Relaxed structures: Pnma NiGe(101) on F-43m AlAs(110)

5 cells of NiGe(101) on 6 of AlAs(110), with [10-1] along [1-10]; the film is strained by +2.1% and −0.7% in the plane and +0.1% along its normal. The learned potential PET-MAD placed the film on the substrate, for up to three pairs of terminations. DFT then relaxed up to 6 Å on each side of the interface, with the rest of the substrate held and the rest of the film rigid, and the same atoms of each slab alone.

The interface (54 Al, 54 As, 60 Ge and 60 Ni atoms), relaxed in r2SCAN+rVV10:
228
Lattice="8.0146 0 0 0 17.0016 0 0 0 43.2" pbc="T T F"
As 2 4.08 7.448
As 6.007 4.08 7.448
As 2 9.747 7.448
As 6.007 9.747 7.448
As 2 15.415 7.448
As 6.007 15.415 7.448
Al 4.004 5.238 8.127
Al 8.011 5.238 8.127
Al 4.004 10.905 8.127
Al 8.011 10.905 8.127
Al 4.004 16.573 8.127
Al 8.011 16.573 8.127
Al 2.004 2.849 9.57
Al 6.012 2.849 9.57
Al 2.004 8.516 9.57
Al 6.012 8.516 9.57
Al 2.004 14.183 9.57
Al 6.012 14.183 9.57
As -0.001 1.425 9.683
As 4.007 1.425 9.683
As -0.001 7.093 9.683
As 4.007 7.093 9.683
As -0.001 12.76 9.683
As 4.007 12.76 9.683
As 2.005 4.222 11.646
As 6.012 4.222 11.646
As 2.005 9.889 11.646
As 6.012 9.889 11.646
As 2.005 15.556 11.646
As 6.012 15.556 11.646
Al 0.002 5.652 11.686
Al 4.009 5.652 11.686
Al 0.002 11.32 11.686
Al 4.009 11.32 11.686
Al 0.002 16.987 11.686
Al 4.009 16.987 11.686
As 0 1.417 13.669
As 4.007 1.417 13.669
Al 2.004 2.834 13.669
Al 6.011 2.834 13.669
As 0 7.084 13.669
As 4.007 7.084 13.669
Al 2.004 8.501 13.669
Al 6.011 8.501 13.669
As 0 12.751 13.669
As 4.007 12.751 13.669
Al 2.004 14.168 13.669
Al 6.011 14.168 13.669
Al 0 0 15.672
Al 4.007 0 15.672
As 2.004 4.25 15.672
As 6.011 4.25 15.672
Al 0 5.667 15.672
Al 4.007 5.667 15.672
As 2.004 9.918 15.672
As 6.011 9.918 15.672
Al 0 11.334 15.672
Al 4.007 11.334 15.672
As 2.004 15.585 15.672
As 6.011 15.585 15.672
As 0 1.417 17.676
As 4.007 1.417 17.676
Al 2.004 2.834 17.676
Al 6.011 2.834 17.676
As 0 7.084 17.676
As 4.007 7.084 17.676
Al 2.004 8.501 17.676
Al 6.011 8.501 17.676
As 0 12.751 17.676
As 4.007 12.751 17.676
Al 2.004 14.168 17.676
Al 6.011 14.168 17.676
As 1.984 4.316 19.622
As 6.024 4.297 19.626
Al 3.979 16.94 19.63
Al 0.002 5.713 19.701
Al 4.007 5.677 19.669
As 1.996 9.927 19.713
As 6.01 9.868 19.727
Al 4.019 11.333 19.689
Al 7.987 11.354 19.75
As 1.962 15.558 19.663
As 6.014 15.559 19.706
Al 8.005 16.99 19.666
As 3.94 1.492 21.469
Al 5.996 2.749 21.498
As 0.018 1.441 21.63
Al 1.989 2.894 21.573
As 3.987 12.867 21.623
As 4.01 6.992 21.739
Al 6.078 8.339 21.693
Al 2.06 8.478 21.701
Al 1.949 14.2 21.7
As 0.105 6.998 21.804
Al 6.029 14.219 21.788
As 7.995 12.727 21.86
As 6.006 4.032 23.512
Al 3.866 5.284 23.508
As 5.886 9.95 23.495
Al 3.917 11.382 23.502
As 5.778 16.066 23.466
Al 3.661 0.422 23.631
As 1.942 15.708 23.593
Al 0.025 0.176 23.727
As 2.058 9.801 23.803
Al 0.035 11.186 23.831
As 1.864 3.792 23.872
Al 7.86 5.573 23.866
Ni 2.568 1.885 25.458
Ge 4.979 8.329 25.499
Ni 2.563 11.707 25.588
Ge 4.795 14.999 25.625
Ge 4.908 1.631 25.728
Ni 6.512 3.381 25.744
Ni 2.621 5.102 25.669
Ni 2.616 8.501 25.66
Ni 6.627 10.197 25.713
Ni 2.529 15.12 25.748
Ni 6.57 16.721 25.652
Ni 6.71 6.735 25.803
Ge 4.895 11.954 25.837
Ge 4.953 5.186 25.885
Ni 6.581 13.569 25.881
Ge 0.142 1.595 25.997
Ge 0.239 8.421 26.141
Ge 0.228 11.886 26.319
Ge 0.252 15.201 26.352
Ge 0.239 5.118 26.45
Ge 2.249 0.052 27.055
Ge 2.305 3.373 27.237
Ge 2.278 6.804 27.213
Ge 2.283 13.414 27.221
Ge 2.28 10.117 27.269
Ge 5.574 10.122 27.822
Ge 5.519 16.941 27.796
Ni 7.873 0.031 27.927
Ni 7.92 3.214 27.906
Ge 5.525 3.343 27.887
Ge 5.598 6.798 27.927
Ni 3.831 1.643 27.988
Ni 3.845 5.098 28.046
Ni 3.894 8.457 28.005
Ni 7.933 10.099 27.975
Ge 5.518 13.545 27.979
Ni 3.833 15.27 27.987
Ni 7.932 6.843 28.112
Ni 3.872 11.79 28.05
Ni 7.891 13.5 28.083
Ni 2.182 16.972 29.449
Ni 6.158 1.634 29.465
Ni 2.174 3.34 29.532
Ni 6.158 5.04 29.505
Ni 6.199 8.48 29.496
Ni 6.175 11.815 29.508
Ni 2.178 13.522 29.541
Ni 6.165 15.282 29.476
Ge 0.489 1.631 29.621
Ge 0.476 5.01 29.583
Ni 2.185 6.728 29.553
Ni 2.215 10.165 29.57
Ge 0.494 11.818 29.644
Ge 0.503 15.279 29.566
Ge 0.534 8.477 29.671
Ge 3.772 1.635 30.295
Ge 3.766 5.042 30.327
Ge 3.788 8.444 30.3
Ge 3.793 11.852 30.337
Ge 3.739 15.262 30.283
Ge 5.886 3.348 31.125
Ge 5.886 6.748 31.125
Ge 5.886 10.148 31.125
Ge 5.886 13.549 31.125
Ge 5.886 16.949 31.125
Ge 1.156 3.347 31.826
Ge 1.156 6.747 31.826
Ge 1.156 10.148 31.826
Ge 1.156 13.548 31.826
Ge 1.156 16.948 31.826
Ni 7.475 1.648 31.869
Ni 3.498 3.346 31.933
Ni 7.475 5.049 31.869
Ni 3.498 6.747 31.933
Ni 7.475 8.449 31.869
Ni 3.498 10.147 31.933
Ni 7.475 11.849 31.869
Ni 3.498 13.547 31.933
Ni 7.475 15.25 31.869
Ni 3.498 16.948 31.933
Ni 1.735 1.648 33.405
Ni 5.765 3.348 33.41
Ni 1.735 5.049 33.405
Ni 5.765 6.748 33.41
Ni 1.735 8.449 33.405
Ni 5.765 10.148 33.41
Ni 1.735 11.849 33.405
Ni 5.765 13.548 33.41
Ni 1.735 15.25 33.405
Ni 5.765 16.949 33.41
Ge 4.11 1.647 33.561
Ge 4.11 5.047 33.561
Ge 4.11 8.447 33.561
Ge 4.11 11.847 33.561
Ge 4.11 15.248 33.561
Ge 7.386 1.648 34.187
Ge 7.386 5.048 34.187
Ge 7.386 8.448 34.187
Ge 7.386 11.849 34.187
Ge 7.386 15.249 34.187
Ge 1.43 3.348 35.228
Ge 1.43 6.748 35.228
Ge 1.43 10.149 35.228
Ge 1.43 13.549 35.228
Ge 1.43 16.949 35.228
Ni 3.103 1.648 35.635
Ni 3.103 5.048 35.635
Ni 3.103 8.449 35.635
Ni 3.103 11.849 35.635
Ni 3.103 15.249 35.635
Ni 7.104 3.349 35.678
Ni 7.104 6.749 35.678
Ni 7.104 10.15 35.678
Ni 7.104 13.55 35.678
Ni 7.104 16.95 35.678
Ge 4.77 3.35 35.801
Ge 4.77 6.75 35.801
Ge 4.77 10.151 35.801
Ge 4.77 13.551 35.801
Ge 4.77 16.951 35.801

The strained slab of Pnma NiGe(101) alone (60 Ge and 60 Ni atoms), relaxed in r2SCAN+rVV10:
120
Lattice="8.0146 0 0 0 17.0016 0 0 0 24" pbc="T T F"
Ge 4.808 1.64 6.932
Ge 4.809 5.041 6.932
Ge 4.808 8.441 6.932
Ge 4.809 11.841 6.932
Ge 4.808 15.242 6.932
Ni 2.489 1.64 7.048
Ni 2.489 5.041 7.047
Ni 2.489 8.441 7.047
Ni 2.489 11.841 7.047
Ni 2.489 15.242 7.047
Ni 6.475 3.34 7.066
Ni 6.475 6.742 7.066
Ni 6.475 10.14 7.066
Ni 6.475 13.542 7.066
Ni 6.475 16.942 7.066
Ge 0.136 1.64 7.477
Ge 0.136 5.041 7.477
Ge 0.137 8.441 7.477
Ge 0.136 11.841 7.477
Ge 0.136 15.242 7.477
Ge 2.158 3.341 8.512
Ge 2.158 6.741 8.512
Ge 2.158 10.141 8.512
Ge 2.158 13.542 8.512
Ge 2.158 16.942 8.512
Ge 5.466 3.341 9.144
Ge 5.466 6.741 9.145
Ge 5.466 10.141 9.145
Ge 5.466 13.541 9.144
Ge 5.466 16.942 9.145
Ni 3.811 1.641 9.308
Ni 7.826 3.341 9.312
Ni 3.811 5.041 9.308
Ni 7.826 6.74 9.312
Ni 3.81 8.441 9.308
Ni 7.826 10.142 9.312
Ni 3.81 11.842 9.308
Ni 7.826 13.541 9.312
Ni 3.811 15.241 9.308
Ni 7.826 16.942 9.312
Ni 6.118 1.641 10.779
Ni 2.145 3.341 10.84
Ni 6.118 5.041 10.779
Ni 2.144 6.741 10.84
Ni 6.118 8.441 10.779
Ni 2.144 10.141 10.84
Ni 6.118 11.842 10.779
Ni 2.145 13.541 10.84
Ni 6.118 15.242 10.779
Ni 2.144 16.942 10.84
Ge 0.444 1.641 10.898
Ge 0.444 5.041 10.899
Ge 0.444 8.441 10.898
Ge 0.444 11.841 10.899
Ge 0.444 15.242 10.898
Ge 3.733 1.64 11.591
Ge 3.734 5.04 11.591
Ge 3.733 8.441 11.591
Ge 3.734 11.841 11.591
Ge 3.733 15.241 11.591
Ge 5.841 3.341 12.412
Ge 5.841 6.741 12.412
Ge 5.841 10.142 12.412
Ge 5.841 13.542 12.412
Ge 5.841 16.942 12.412
Ge 1.111 3.341 13.114
Ge 1.111 6.741 13.114
Ge 1.111 10.141 13.114
Ge 1.111 13.541 13.114
Ge 1.111 16.942 13.114
Ni 7.43 1.642 13.157
Ni 3.453 3.34 13.22
Ni 7.43 5.042 13.157
Ni 3.453 6.74 13.22
Ni 7.43 8.443 13.157
Ni 3.453 10.14 13.22
Ni 7.43 11.843 13.157
Ni 3.453 13.541 13.22
Ni 7.43 15.243 13.157
Ni 3.453 16.941 13.22
Ni 1.69 1.642 14.693
Ni 5.72 3.341 14.698
Ni 1.69 5.042 14.693
Ni 5.72 6.741 14.698
Ni 1.69 8.442 14.693
Ni 5.72 10.142 14.698
Ni 1.69 11.843 14.693
Ni 5.72 13.542 14.698
Ni 1.69 15.243 14.693
Ni 5.72 16.942 14.698
Ge 4.066 1.64 14.849
Ge 4.066 5.04 14.849
Ge 4.066 8.441 14.849
Ge 4.066 11.841 14.849
Ge 4.066 15.241 14.849
Ge 7.342 1.641 15.475
Ge 7.342 5.042 15.475
Ge 7.342 8.442 15.475
Ge 7.342 11.842 15.475
Ge 7.342 15.243 15.475
Ge 1.385 3.341 16.515
Ge 1.385 6.742 16.515
Ge 1.385 10.142 16.515
Ge 1.385 13.542 16.515
Ge 1.385 16.943 16.515
Ni 3.058 1.642 16.922
Ni 3.058 5.042 16.922
Ni 3.058 8.442 16.922
Ni 3.058 11.842 16.922
Ni 3.058 15.243 16.922
Ni 7.06 3.342 16.966
Ni 7.06 6.743 16.966
Ni 7.06 10.143 16.966
Ni 7.06 13.543 16.966
Ni 7.06 16.944 16.966
Ge 4.726 3.344 17.088
Ge 4.726 6.744 17.088
Ge 4.726 10.144 17.088
Ge 4.726 13.544 17.088
Ge 4.726 16.945 17.088

The interface (54 Al, 54 As, 60 Ge and 60 Ni atoms), relaxed in r2SCAN+rVV10:
228
Lattice="8.0146 0 0 0 17.0016 0 0 0 43.2" pbc="T T F"
As 2 4.08 7.291
As 6.007 4.08 7.291
As 2 9.747 7.291
As 6.007 9.747 7.291
As 2 15.415 7.291
As 6.007 15.415 7.291
Al 4.004 5.238 7.97
Al 8.011 5.238 7.97
Al 4.004 10.905 7.97
Al 8.011 10.905 7.97
Al 4.004 16.573 7.97
Al 8.011 16.573 7.97
Al 2.004 2.849 9.412
Al 6.012 2.849 9.412
Al 2.004 8.516 9.412
Al 6.012 8.516 9.412
Al 2.004 14.183 9.412
Al 6.012 14.183 9.412
As -0.001 1.425 9.526
As 4.007 1.425 9.526
As -0.001 7.093 9.526
As 4.007 7.093 9.526
As -0.001 12.76 9.526
As 4.007 12.76 9.526
As 2.005 4.222 11.489
As 6.012 4.222 11.489
Al 0.002 5.652 11.529
Al 4.009 5.652 11.529
As 2.005 9.889 11.489
As 6.012 9.889 11.489
Al 0.002 11.32 11.529
Al 4.009 11.32 11.529
As 2.005 15.556 11.489
As 6.012 15.556 11.489
Al 0.002 16.987 11.529
Al 4.009 16.987 11.529
As 0 1.417 13.512
As 4.007 1.417 13.512
Al 2.004 2.834 13.512
Al 6.011 2.834 13.512
As 0 7.084 13.512
As 4.007 7.084 13.512
Al 2.004 8.501 13.512
Al 6.011 8.501 13.512
As 0 12.751 13.512
As 4.007 12.751 13.512
Al 2.004 14.168 13.512
Al 6.011 14.168 13.512
Al 0 0 15.515
Al 4.007 0 15.515
As 2.004 4.25 15.515
As 6.011 4.25 15.515
Al 0 5.667 15.515
Al 4.007 5.667 15.515
As 2.004 9.918 15.515
As 6.011 9.918 15.515
Al 0 11.334 15.515
Al 4.007 11.334 15.515
As 2.004 15.585 15.515
As 6.011 15.585 15.515
As 0 1.417 17.519
As 4.007 1.417 17.519
Al 2.004 2.834 17.519
Al 6.011 2.834 17.519
As 0 7.084 17.519
As 4.007 7.084 17.519
Al 2.004 8.501 17.519
Al 6.011 8.501 17.519
As 0 12.751 17.519
As 4.007 12.751 17.519
Al 2.004 14.168 17.519
Al 6.011 14.168 17.519
As 5.981 9.994 19.439
As 2.005 4.206 19.497
As 5.998 4.271 19.54
Al 0.021 5.634 19.492
Al 3.981 5.653 19.502
As 1.993 9.998 19.457
Al 7.986 11.35 19.518
Al 3.993 11.385 19.534
As 1.988 15.544 19.548
Al 3.998 0.019 19.587
As 5.979 15.537 19.588
Al 7.973 16.994 19.573
Al 6.038 8.462 21.294
As 0.023 7.171 21.371
As 3.991 7.201 21.392
Al 2.005 8.582 21.409
Al 1.934 2.776 21.506
Al 1.932 13.982 21.499
As 4.026 1.483 21.623
As 7.892 1.458 21.578
Al 5.985 2.974 21.632
As 7.94 12.57 21.639
Al 6.002 14.053 21.583
As 4.005 12.607 21.675
As 1.857 4.726 22.943
As 1.904 15.827 23.051
As 6.036 4.628 23.546
Al 3.895 5.992 23.502
Al 4.295 10.908 23.502
Al 7.939 6.214 23.649
As 6.212 9.284 23.55
As 1.997 9.854 23.607
As 6.128 15.46 23.584
Al 4.052 16.959 23.574
Al 7.861 0.226 23.729
Al 7.761 11.165 23.705
Ge 1.551 7.852 25.02
Ge 1.716 1.531 25.156
Ge 1.527 12.2 25.218
Ge 1.804 14.943 25.246
Ge 1.919 4.373 25.281
Ge 5.294 1.406 25.614
Ni 7.18 8.024 25.62
Ge 4.793 8.378 25.726
Ge 5.187 11.838 25.675
Ge 4.855 4.671 25.803
Ni 7.294 4.885 25.839
Ni 3.323 6.546 25.791
Ni 3.284 10.373 25.758
Ge 4.861 15.111 25.777
Ni 3.395 0.051 25.939
Ni 7.529 1.356 25.913
Ni 7.354 15.097 25.911
Ni 3.376 13.29 25.986
Ni 3.45 2.755 26.056
Ni 7.41 11.819 26.054
Ge 7.908 9.869 27.242
Ni 5.513 6.556 27.28
Ni 1.589 8.234 27.346
Ni 5.576 10.001 27.321
Ni 5.619 3.109 27.423
Ge 7.946 3.163 27.415
Ge 7.839 6.573 27.404
Ni 5.596 13.424 27.403
Ni 5.595 16.72 27.417
Ni 1.646 1.393 27.528
Ni 1.54 4.929 27.466
Ni 1.596 11.646 27.487
Ni 1.625 15.159 27.512
Ge 7.915 16.743 27.511
Ge 7.938 13.485 27.563
Ge 3.202 6.585 28.122
Ge 3.185 9.967 28.071
Ge 3.201 13.35 28.238
Ge 3.265 16.778 28.238
Ge 3.174 3.157 28.258
Ge 5.318 1.441 29.033
Ge 5.317 4.879 29.005
Ge 5.303 8.271 28.973
Ge 5.309 11.658 29.009
Ge 5.322 15.054 29.062
Ge 0.579 8.265 29.609
Ge 0.571 1.469 29.685
Ge 0.552 4.878 29.664
Ge 0.564 11.629 29.658
Ge 0.572 15.058 29.714
Ni 6.9 3.164 29.779
Ni 2.907 4.914 29.797
Ni 6.878 6.588 29.768
Ni 2.921 8.277 29.771
Ni 6.905 9.943 29.756
Ni 2.906 11.617 29.807
Ni 6.899 13.339 29.803
Ni 2.919 15.055 29.843
Ni 6.902 16.769 29.801
Ni 2.907 1.46 29.873
Ni 5.25 1.459 31.346
Ni 1.213 3.16 31.285
Ni 5.25 4.859 31.346
Ni 1.213 6.56 31.285
Ni 5.25 8.26 31.346
Ni 1.213 9.961 31.285
Ni 5.25 11.66 31.346
Ni 1.213 13.361 31.285
Ni 5.25 15.06 31.346
Ni 1.213 16.761 31.285
Ge 3.56 3.158 31.421
Ge 3.56 6.558 31.421
Ge 3.56 9.959 31.421
Ge 3.56 13.359 31.421
Ge 3.56 16.759 31.421
Ge 6.837 3.159 32.098
Ge 6.837 6.56 32.098
Ge 6.837 9.96 32.098
Ge 6.837 13.36 32.098
Ge 6.837 16.761 32.098
Ge 0.931 1.46 32.941
Ge 0.931 4.861 32.941
Ge 0.931 8.261 32.941
Ge 0.931 11.661 32.941
Ge 0.931 15.062 32.941
Ge 4.228 1.459 33.621
Ni 2.52 3.161 33.62
Ge 4.228 4.859 33.621
Ni 2.52 6.561 33.62
Ge 4.228 8.26 33.621
Ni 2.52 9.962 33.62
Ge 4.228 11.66 33.621
Ni 2.52 13.362 33.62
Ge 4.228 15.06 33.621
Ni 2.52 16.762 33.62
Ni 6.597 1.46 33.759
Ni 6.597 4.86 33.759
Ni 6.597 8.261 33.759
Ni 6.597 11.661 33.759
Ni 6.597 15.061 33.759
Ni 4.905 3.16 35.056
Ni 4.905 6.56 35.056
Ni 4.905 9.96 35.056
Ni 4.905 13.361 35.056
Ni 4.905 16.761 35.056
Ni 0.965 1.459 35.23
Ni 0.965 4.859 35.23
Ni 0.965 8.259 35.23
Ni 0.965 11.66 35.23
Ni 0.965 15.06 35.23
Ge 7.261 3.159 35.373
Ge 7.261 6.559 35.373
Ge 7.261 9.959 35.373
Ge 7.261 13.36 35.373
Ge 7.261 16.76 35.373
Ge 2.652 3.155 35.951
Ge 2.652 6.555 35.951
Ge 2.652 9.956 35.951
Ge 2.652 13.356 35.951
Ge 2.652 16.756 35.951

The strained slab of Pnma NiGe(101) alone (60 Ge and 60 Ni atoms), relaxed in r2SCAN+rVV10:
120
Lattice="8.0146 0 0 0 17.0016 0 0 0 24" pbc="T T F"
Ge 1.382 5.146 6.592
Ge 1.488 8.136 6.637
Ge 1.286 11.392 6.625
Ge 1.268 14.492 6.603
Ge 0.848 0.122 6.742
Ge 5.029 4.954 7.104
Ge 4.697 15.009 7.141
Ge 4.562 1.547 7.236
Ge 4.721 8.266 7.176
Ge 4.86 11.613 7.178
Ni 3.213 3.627 7.362
Ni 3.189 6.425 7.371
Ni 3.086 10.058 7.372
Ni 3.096 13.162 7.355
Ni 3.062 16.708 7.402
Ni 7.259 4.932 7.52
Ni 7.152 8.247 7.525
Ni 7.106 15.149 7.484
Ni 6.957 1.319 7.592
Ni 7.142 11.636 7.56
Ni 5.498 3.145 8.808
Ni 5.492 6.618 8.84
Ni 5.463 9.907 8.824
Ni 5.45 13.381 8.793
Ni 5.339 16.722 8.807
Ni 1.413 1.35 8.89
Ge 7.836 3.11 8.857
Ge 7.787 13.393 8.941
Ni 1.452 15.114 8.928
Ni 1.5 4.855 8.954
Ge 7.846 6.593 8.998
Ni 1.534 8.287 8.98
Ge 7.811 9.934 8.971
Ni 1.482 11.66 8.976
Ge 7.667 16.715 9.118
Ge 3.053 3.12 9.566
Ge 3.13 6.547 9.643
Ge 3.12 9.984 9.648
Ge 3.08 13.384 9.616
Ge 3.078 16.776 9.659
Ge 5.189 1.474 10.465
Ge 5.218 4.853 10.451
Ge 5.217 8.263 10.503
Ge 5.212 11.657 10.457
Ge 5.174 15.044 10.484
Ge 0.456 1.482 11.145
Ge 0.488 4.852 11.146
Ge 0.476 8.265 11.181
Ge 0.477 11.675 11.164
Ge 0.45 15.055 11.177
Ni 2.802 1.487 11.278
Ni 6.797 3.18 11.255
Ni 2.836 4.829 11.271
Ni 6.804 6.545 11.263
Ni 2.827 8.26 11.288
Ni 6.805 9.979 11.262
Ni 2.825 11.687 11.284
Ni 6.782 13.351 11.26
Ni 2.796 15.063 11.287
Ni 6.75 16.767 11.294
Ni 5.14 1.466 12.822
Ni 1.103 3.167 12.762
Ni 5.14 4.867 12.822
Ni 1.103 6.568 12.762
Ni 5.14 8.267 12.822
Ni 1.103 9.968 12.762
Ni 5.14 11.667 12.822
Ni 1.103 13.368 12.762
Ni 5.14 15.068 12.822
Ni 1.103 16.769 12.762
Ge 3.45 3.165 12.898
Ge 3.45 6.566 12.898
Ge 3.45 9.966 12.898
Ge 3.45 13.366 12.898
Ge 3.45 16.767 12.898
Ge 6.727 3.167 13.575
Ge 6.727 6.567 13.575
Ge 6.727 9.967 13.575
Ge 6.727 13.368 13.575
Ge 6.727 16.768 13.575
Ge 0.822 1.468 14.418
Ge 0.822 4.868 14.418
Ge 0.822 8.268 14.418
Ge 0.822 11.669 14.418
Ge 0.822 15.069 14.418
Ge 4.118 1.466 15.098
Ni 2.41 3.168 15.096
Ge 4.118 4.867 15.098
Ni 2.41 6.569 15.096
Ge 4.118 8.267 15.098
Ni 2.41 9.969 15.096
Ge 4.118 11.667 15.098
Ni 2.41 13.369 15.096
Ge 4.118 15.068 15.098
Ni 2.41 16.77 15.096
Ni 6.487 1.467 15.236
Ni 6.487 4.867 15.236
Ni 6.487 8.268 15.236
Ni 6.487 11.668 15.236
Ni 6.487 15.068 15.236
Ni 4.795 3.167 16.533
Ni 4.795 6.567 16.533
Ni 4.795 9.967 16.533
Ni 4.795 13.368 16.533
Ni 4.795 16.768 16.533
Ni 0.855 1.466 16.706
Ni 0.855 4.867 16.706
Ni 0.855 8.267 16.706
Ni 0.855 11.667 16.706
Ni 0.855 15.067 16.706
Ge 7.151 3.166 16.849
Ge 7.151 6.566 16.849
Ge 7.151 9.967 16.849
Ge 7.151 13.367 16.849
Ge 7.151 16.767 16.849
Ge 2.542 3.162 17.427
Ge 2.542 6.562 17.427
Ge 2.542 9.963 17.427
Ge 2.542 13.363 17.427
Ge 2.542 16.763 17.427
